Relaxed point defects in Ba2Fe6O11 (Pnnm)

Each is one defect in a periodic cell, named by the atoms that it adds and removes. Nearby atoms may have rearranged, and its site needn't be the most stable one. Unless it was free, the lattice is the bulk crystal's, which may come from another functional.

One interstitial H atom (Ba16Fe48HO88, net moment 1 μB), relaxed in r2SCAN with the lattice free:
153
Lattice="5.1772 -0.002 8.8774 5.1809 -0.0001 -8.8796 15.5322 22.9974 -0.0057" pbc="T T T"
Fe 13.007 11.523 -7.407
O 7.732 3.544 -7.308
O 18.156 19.46 -7.303
Fe 8.361 4.931 -6.279
Fe 17.511 18.075 -6.283
O 15.624 15.045 -6.152
O 10.314 7.966 -6.063
Fe 10.429 9.8 -6.014
Fe 15.508 13.214 -6.022
Fe 5.165 0.005 -5.942
O 6.834 1.124 -5.88
O 12.206 10.349 -5.899
O 13.737 12.659 -5.892
O 19.029 21.88 -5.889
O 4.281 1.031 -4.461
O 8.085 4.69 -4.452
O 14.626 10.226 -4.451
Fe 12.967 11.494 -4.497
O 17.766 18.322 -4.455
Ba 20.123 19.771 -4.462
O 21.58 21.963 -4.472
Ba 5.74 3.227 -4.419
Ba 13.1 7.938 -4.443
O 11.31 12.764 -4.447
Ba 12.815 15.04 -4.404
O 6.804 1.109 -3.056
O 19.057 21.871 -3.066
O 12.202 10.309 -2.991
O 13.733 12.629 -2.996
Fe 10.399 9.808 -2.88
Fe 15.528 13.157 -2.886
O 15.54 15.007 -2.895
Fe 20.696 22.991 -2.949
O 10.281 7.966 -2.816
Fe 8.341 4.925 -2.621
Fe 17.509 18.06 -2.629
O 20.864 18.094 -2.36
O 4.999 4.94 -2.334
O 10.178 4.941 -2.336
O 15.685 18.001 -2.289
O 18.277 16.425 -2.174
O 7.585 6.55 -2.115
O 12.779 6.559 -2.11
O 13.087 16.458 -2.091
Fe 20.104 16.47 -1.871
Fe 5.748 6.574 -1.834
Fe 10.944 6.565 -1.835
Fe 14.923 16.362 -1.822
Fe 2.613 1.68 -1.603
Fe 7.79 1.68 -1.601
O 7.682 3.522 -1.641
Fe 12.946 11.459 -1.58
O 18.152 19.464 -1.636
Fe 18.066 21.309 -1.61
Fe 23.248 21.322 -1.61
O 4.409 1.162 -1.486
O 9.59 1.169 -1.485
O 16.27 21.831 -1.49
O 21.449 21.826 -1.49
O 9.456 10.39 -1.407
O 14.614 10.416 -1.388
O 11.344 12.628 -1.412
O 16.505 12.625 -1.405
H 14.567 13.472 -0.126
Fe 5.162 -0.001 0.013
Fe 10.345 0.003 0.013
O 1.659 1.26 -0.008
O 6.835 1.257 -0.009
Ba 5.312 3.544 -0.012
Ba 10.495 3.536 -0.024
O 5.474 6.795 -0.006
O 10.688 6.788 -0.003
Ba 8.363 8.261 -0.037
Ba 13.507 8.29 0.011
O 17.301 10.443 -0.007
O 12.177 10.567 -0.018
Fe 15.64 11.384 0.036
Fe 10.421 11.479 0.04
O 8.699 12.53 -0.001
O 13.958 12.726 -0.028
Ba 17.638 14.72 -0.045
Ba 12.158 14.787 0.003
O 15.173 15.968 -0.012
O 20.303 16.305 -0.018
Ba 15.373 19.478 -0.031
Ba 20.536 19.461 -0.02
O 19.018 21.734 -0.015
O 24.201 21.743 -0.017
O 4.391 1.145 1.417
O 9.57 1.151 1.416
O 9.48 10.371 1.402
O 14.641 10.418 1.419
O 11.31 12.603 1.432
O 16.491 12.622 1.389
O 16.289 21.849 1.412
O 21.466 21.844 1.409
Fe 2.62 1.709 1.547
Fe 7.794 1.701 1.547
Fe 18.062 21.288 1.544
Fe 23.24 21.292 1.537
O 7.7 3.534 1.588
O 18.138 19.452 1.577
Fe 12.943 11.479 1.672
Fe 10.944 6.54 1.828
Fe 5.771 6.565 1.817
Fe 14.925 16.379 1.797
Fe 20.082 16.475 1.833
O 7.607 6.549 2.079
O 12.78 6.561 2.111
O 18.257 16.421 2.124
O 13.089 16.452 2.085
O 5.018 4.939 2.33
O 10.196 4.904 2.316
O 15.669 18.03 2.251
O 20.846 18.09 2.336
Fe 8.357 4.924 2.592
Fe 17.495 18.057 2.585
O 10.237 7.905 2.827
Fe 10.384 9.738 2.873
Fe 15.547 13.218 2.862
O 15.587 15.061 2.885
Fe 20.695 22.991 2.933
O 6.831 1.112 2.999
O 12.173 10.196 2.986
O 13.771 12.725 2.99
O 19.027 21.871 2.997
Fe 12.958 11.488 4.342
Fe 2.573 0.002 4.374
O 4.282 1.034 4.413
Ba 5.743 3.228 4.45
O 8.079 4.719 4.424
Ba 13.102 7.965 4.442
O 14.64 10.24 4.412
O 11.293 12.751 4.399
Ba 12.83 15.008 4.399
O 17.768 18.29 4.414
O 21.576 21.958 4.411
Fe 23.284 22.99 4.369
Ba 20.117 19.768 4.472
O 6.805 1.107 5.82
O 19.054 21.893 5.816
Fe 5.162 0.004 5.935
O 12.201 10.319 5.935
O 13.732 12.695 5.926
Fe 10.416 9.819 6.018
Fe 15.516 13.191 6.018
O 10.271 7.979 6.068
O 15.644 15.038 6.123
Fe 17.523 18.078 6.249
Fe 8.341 4.929 6.258
O 7.677 3.519 7.225
O 18.204 19.482 7.209
Fe 12.995 11.514 7.309
